Relaxed point defects in BiSb3Te6 (R-3m)

Each is one defect in a periodic cell, named by the atoms that it adds and removes. Nearby atoms may have rearranged, and its site needn't be the most stable one. Unless it was free, the lattice is the bulk crystal's, which may come from another functional.

One interstitial Br atom (Bi6BrSb18Te36, charge -1), relaxed in r2SCAN+rVV10:
61
Lattice="-4.3141 -2.4908 -10.3688 8.6282 4.9815 -10.3688 0 -14.9446 0" pbc="T T T"
Bi 4.253 -7.461 -18.755
Sb 4.325 -0.008 -18.742
Te 4.277 -10.016 -17.077
Te 2.191 1.226 -17.028
Te 2.021 -6.58 -16.862
Te 4.779 -2.298 -16.88
Sb 2.076 -3.69 -16.402
Te 6.504 -8.537 -14.32
Te 0.013 -12.412 -14.218
Te 4.292 2.476 -14.18
Te 2.103 -8.861 -14.138
Te -0.125 -5.027 -14.124
Te 4.305 -4.922 -14.098
Te 2.159 -1.25 -14.142
Te 6.515 -1.207 -14.108
Sb 6.472 -11.163 -12.568
Bi -0.045 -14.878 -12.45
Sb -0.012 -7.512 -12.49
Bi 4.314 -7.513 -12.455
Sb 2.109 -11.263 -12.438
Sb -2.228 -11.137 -12.399
Sb -2.213 -3.681 -12.447
Sb 6.488 -3.649 -12.377
Sb 4.395 0.057 -12.431
Sb 2.242 -3.66 -12.291
Te 6.488 1.526 -10.749
Te 0.008 -9.984 -10.459
Te 4.213 -2.51 -10.526
Te -2.218 -13.666 -10.42
Te 4.313 -10.036 -10.417
Te 8.551 -9.949 -10.445
Te -2.137 -6.193 -10.42
Te 2.134 -6.243 -10.424
Te 6.365 -6.199 -10.365
Te -0.062 -2.473 -10.416
Te 2.136 1.186 -10.39
Br 6.319 -0.79 -8.608
Sb -2.259 -16.183 -8.485
Sb -0.061 -12.44 -8.483
Sb 2.157 -8.752 -8.493
Sb 6.419 -8.773 -8.45
Sb -2.12 -8.709 -8.447
Bi -0.015 -4.991 -8.424
Sb 4.226 -5.019 -8.419
Sb 2.038 -1.277 -8.359
Bi 4.255 2.378 -8.314
Te -0.123 -14.933 -6.767
Te 2.099 -11.177 -6.727
Te -2.121 -11.128 -6.704
Te 0.056 -7.563 -6.736
Te 4.265 -7.507 -6.747
Te -2.244 -3.665 -6.724
Te 2.139 -3.735 -6.646
Te 3.721 0.086 -6.295
Te -0.014 -2.36 -3.89
Te 2.222 -6.275 -3.844
Te 1.932 -13.616 -3.704
Te -0.037 -9.902 -3.734
Bi 0.049 -4.891 -2.063
Sb -0.121 -12.404 -2.042
Te 0.072 -7.457 -0.165

One interstitial Br atom (Bi6BrSb18Te36, charge +1), relaxed in r2SCAN+rVV10:
61
Lattice="-4.3141 -2.4908 -10.3688 8.6282 4.9815 -10.3688 0 -14.9446 0" pbc="T T T"
Sb 4.351 0.164 -18.782
Bi 4.322 -7.584 -18.69
Te 4.333 -2.238 -17.16
Te 2.212 -13.66 -16.995
Te 4.419 -10.115 -17.045
Br 2.852 -5.076 -16.82
Te 1.623 -7.51 -16.746
Te 6.518 -8.662 -14.182
Te 0.016 -12.386 -14.067
Te 4.269 -12.447 -14.069
Te 0.002 -5.066 -14.11
Te 2.197 -1.3 -14.134
Te 6.397 -1.282 -14.116
Te 2.117 -8.927 -13.871
Te 4.42 -4.89 -13.924
Sb -2.184 -11.192 -12.455
Sb 6.537 -11.091 -12.534
Sb -0.051 -7.494 -12.379
Sb -2.109 -3.72 -12.412
Sb 2.17 -3.744 -12.367
Bi 0.029 -0.028 -12.418
Sb 4.332 0.02 -12.442
Bi 4.336 -7.467 -12.301
Sb 2.165 -11.295 -12.206
Sb 6.5 -3.685 -12.246
Te 2.021 -6.304 -10.465
Te 6.462 1.401 -10.452
Te -2.191 -6.195 -10.406
Te 6.488 -6.217 -10.381
Te 0.003 -2.527 -10.399
Te 4.303 -2.474 -10.358
Te -2.19 -13.663 -10.31
Te -0.031 -10.016 -10.295
Te 4.316 -9.979 -10.325
Te -4.278 -9.907 -10.329
Te 2.125 1.159 -10.278
Sb 4.1 -5.023 -8.572
Sb 6.495 -0.888 -8.647
Sb 1.993 -8.817 -8.468
Sb 6.495 -8.772 -8.406
Sb -2.192 -8.68 -8.352
Sb -2.114 -1.269 -8.39
Sb -0.021 -12.476 -8.282
Bi 4.244 -12.442 -8.28
Bi -0.056 -4.987 -8.319
Sb 2.139 -1.253 -8.322
Te 4.368 -7.507 -6.73
Te 4.324 -0.062 -6.658
Te -2.11 -11.174 -6.619
Te 2.084 -11.16 -6.569
Te -0.023 -7.544 -6.625
Te 2.173 -3.758 -6.648
Te -2.202 -3.679 -6.598
Te -0.006 -0.028 -6.619
Te 2.129 -13.704 -3.791
Te 2.173 -6.294 -3.811
Te 0.013 -2.417 -3.812
Te -0.035 -9.924 -3.701
Bi 0.008 -4.96 -2.064
Sb 0.034 -12.429 -2.05
Te 0.036 -14.886 -0.108

One interstitial Br atom (Bi6BrSb18Te36, atomic moments summing to 0.6 μB), relaxed in r2SCAN+rVV10:
61
Lattice="-4.3141 -2.4908 -10.3688 8.6282 4.9815 -10.3688 0 -14.9446 0" pbc="T T T"
Bi 4.24 -7.431 -18.765
Sb 4.335 0.062 -18.757
Te 4.272 -9.978 -17.08
Te 2.198 1.247 -17.043
Te 1.959 -6.611 -16.827
Te 4.764 -2.229 -16.844
Sb 2.029 -3.736 -16.389
Te 6.495 -8.56 -14.308
Te 0.05 -12.427 -14.237
Te 6.471 -1.226 -14.198
Te 4.297 -12.457 -14.146
Te 2.096 -8.859 -14.116
Te -0.142 -5.032 -14.129
Te 4.292 -4.908 -14.085
Te 2.18 -1.249 -14.111
Bi -0.045 -14.876 -12.453
Sb 6.474 -11.179 -12.519
Sb -0.015 -7.512 -12.476
Bi 4.313 -7.506 -12.462
Sb 2.1 -11.266 -12.426
Sb -2.212 -11.153 -12.415
Sb -2.221 -3.671 -12.444
Sb 6.505 -3.665 -12.387
Sb 4.38 0.072 -12.426
Sb 2.216 -3.67 -12.282
Te 6.518 1.49 -10.713
Te -2.163 -6.197 -10.457
Te 4.183 -2.523 -10.498
Te -2.23 -13.654 -10.412
Te -0.015 -9.975 -10.439
Te 4.307 -10.028 -10.4
Te 8.567 -9.935 -10.429
Te 2.107 -6.254 -10.428
Te 6.37 -6.182 -10.378
Te -0.075 -2.477 -10.414
Te 2.14 1.185 -10.393
Br 6.466 -0.954 -8.613
Sb -2.244 -16.147 -8.457
Sb -0.065 -12.431 -8.473
Sb 2.16 -8.767 -8.472
Sb 6.425 -8.752 -8.446
Sb -2.111 -8.694 -8.408
Bi -0.035 -4.985 -8.413
Sb 4.207 -5.024 -8.423
Sb 2.023 -1.277 -8.39
Bi 4.284 2.41 -8.356
Te -0.112 -14.914 -6.749
Te 2.108 -11.197 -6.724
Te -2.135 -11.126 -6.699
Te 0.047 -7.559 -6.705
Te 4.266 -7.518 -6.745
Te 2.122 -3.735 -6.657
Te -2.236 -3.636 -6.698
Te 3.757 0.064 -6.345
Te 2.231 -6.28 -3.875
Te -0.018 -2.351 -3.894
Te 1.952 -13.616 -3.717
Te -0.042 -9.907 -3.744
Sb -0.121 -12.403 -2.066
Bi 0.065 -4.903 -2.14
Te 0.116 -7.463 -0.227
